Relaxed surfaces of AgBaLaSe3 (Cmcm)

Miller indices refer to the conventional cell with roughly a = 4.4 Å, b = 14.2 Å, c = 11.2 Å. A slab's termination, or an adsorbate's site, needn't be the most stable one. Unless it was free, the lattice is the bulk crystal's, which may come from another functional.

A (130) slab (8 Ag, 8 Ba, 8 La and 24 Se atoms), relaxed in r2SCAN+rVV10:
48
Lattice="9.6554 0 0 0 11.0793 0 0 0 28.0864" pbc="T T F"
Se 2.812 8.309 8.349
Ag 5.407 8.309 8.308
Ba 9.193 8.309 8.652
Se 6.638 6.182 9.005
Se 6.638 10.437 9.005
La 3.753 5.581 9.374
La 3.753 11.038 9.374
Se 0.781 0.569 9.517
Se 0.781 4.971 9.517
Se 4.547 2.77 9.842
Ba 7.844 2.77 9.905
Ag 1.912 2.77 10.434
Ag 2.54 8.309 11.027
Ba 6.341 8.309 11.709
Se 9.577 8.309 11.739
Se 3.693 6.232 12.22
Se 3.693 10.387 12.22
La 0.727 0.013 12.449
La 0.727 5.526 12.449
Se 7.441 0.684 12.649
Se 7.441 4.855 12.649
Ba 4.834 2.77 13.125
Se 1.605 2.77 13.166
Ag 8.636 2.77 13.698
Ag 9.177 8.309 14.388
Se 6.552 8.309 14.921
Ba 3.323 8.309 14.962
Se 0.716 6.224 15.437
Se 0.716 10.395 15.437
La 7.431 5.553 15.637
La 7.431 11.066 15.637
Se 4.465 0.692 15.866
Se 4.465 4.848 15.866
Se 8.236 2.77 16.347
Ba 1.817 2.77 16.377
Ag 5.617 2.77 17.06
Ag 6.246 8.309 17.653
Ba 0.313 8.309 18.181
Se 3.611 8.309 18.244
Se 7.376 6.109 18.569
Se 7.376 10.51 18.569
La 4.404 0.042 18.713
La 4.404 5.498 18.713
Se 1.52 0.642 19.081
Se 1.52 4.898 19.081
Ba 8.62 2.77 19.434
Se 5.346 2.77 19.738
Ag 2.75 2.77 19.779

A (011) slab (6 Ag, 6 Ba, 6 La and 18 Se atoms), relaxed in r2SCAN+rVV10:
36
Lattice="4.3743 0 0 0 17.9845 0 0 0 29.3894" pbc="T T F"
Ag 0 3.326 8.101
Se 2.187 4.676 8.63
Se 0 0.745 8.74
Se 2.187 9.126 9.609
La 2.187 2.074 10.174
Ba 0 6.346 10.329
La 0 11.084 10.295
Se 2.187 13.164 10.29
Ba 0 15.654 10.544
Se 2.187 17.531 11.87
Se 0 3.318 12.062
Ag 2.187 9.096 12.22
Ag 0 0.796 12.793
Se 2.187 6.57 12.973
Se 0 10.39 13.149
Se 0 14.72 13.938
Ba 2.187 3.309 14.543
La 0 7.746 14.695
La 2.187 16.739 14.695
Ba 2.187 12.184 14.846
Se 0 0.773 15.451
Se 0 5.103 16.241
Se 2.187 8.923 16.416
Ag 0 14.697 16.597
Ag 2.187 6.397 17.17
Se 0 12.175 17.327
Se 2.187 15.947 17.519
Ba 0 17.823 18.845
Se 2.187 2.329 19.099
La 0 4.409 19.095
Ba 0 9.147 19.06
La 2.187 13.418 19.215
Se 2.187 6.367 19.781
Se 0 14.748 20.65
Se 2.187 10.817 20.76
Ag 0 12.167 21.289

A (010) slab (8 Ag, 8 Ba, 8 La and 24 Se atoms), relaxed in r2SCAN+rVV10:
48
Lattice="8.7486 0 0 0 11.0793 0 0 0 29.9738" pbc="T T F"
Ba 6.482 8.309 8.381
Ba 8.68 2.77 8.454
Se 8.652 6.058 9.371
Se 8.652 10.561 9.371
Se 4.462 6.151 9.496
Se 4.462 10.468 9.496
Se 2.248 2.77 10.317
Se 6.475 2.77 10.426
Ag 0.078 8.309 10.861
Ag 4.282 8.309 10.976
La 2.207 5.548 11.377
La 2.207 11.071 11.377
La 6.544 0.043 11.545
La 6.544 5.496 11.545
Ag 0.027 2.77 11.899
Ag 4.319 2.77 11.978
Se 2.146 8.309 12.535
Se 6.611 8.309 12.5
Se 4.32 0.641 13.488
Se 0.052 0.658 13.473
Se 0.052 4.882 13.473
Se 4.32 4.898 13.488
Ba 4.382 8.309 14.921
Ba 8.744 8.309 14.95
Ba 6.566 2.77 15.024
Ba 2.18 2.77 15.053
Se 2.242 6.181 16.486
Se 6.51 6.198 16.501
Se 2.242 10.438 16.486
Se 6.51 10.421 16.501
Se 4.416 2.77 17.439
Se 8.7 2.77 17.474
Ag 2.243 8.309 17.995
Ag 6.535 8.309 18.074
La 0.017 5.583 18.429
La 0.017 11.036 18.429
La 4.355 0.009 18.597
La 4.355 5.531 18.597
Ag 2.279 2.77 18.998
Ag 6.483 2.77 19.113
Se 0.087 8.309 19.548
Se 4.314 8.309 19.657
Se 2.1 0.611 20.478
Se 2.1 4.929 20.478
Se 6.658 0.519 20.603
Se 6.658 5.021 20.603
Ba 6.631 8.309 21.519
Ba 0.079 2.77 21.593

A (001) slab (4 Ag, 4 Ba, 4 La and 12 Se atoms), relaxed in r2SCAN+rVV10 with the first 6 atoms held:
24
Lattice="4.3743 0 0 0 14.1666 0 0 0 26.8793" pbc="T T F"
Se 0 1.152 13.44
Ba 2.187 3.538 13.44
Ag 0 6.679 13.44
Se 2.187 8.235 13.44
Ba 0 10.621 13.44
Ag 2.187 13.762 13.44
Se 0 13.029 7.751
Ag 2.187 0.261 8.097
Ba 2.187 10.861 8.533
Se 0 8.696 9.589
Se 2.187 1.988 10.043
La 0 0.146 10.554
La 2.187 7.023 10.763
Se 0 5.09 11.363
Se 2.187 12.151 11.382
Se 0 5.068 15.497
Se 2.187 12.174 15.516
La 0 14.106 16.116
La 2.187 7.229 16.325
Se 0 9.071 16.836
Se 2.187 1.612 17.29
Ba 0 3.778 18.346
Ag 0 7.345 18.783
Se 2.187 5.946 19.128
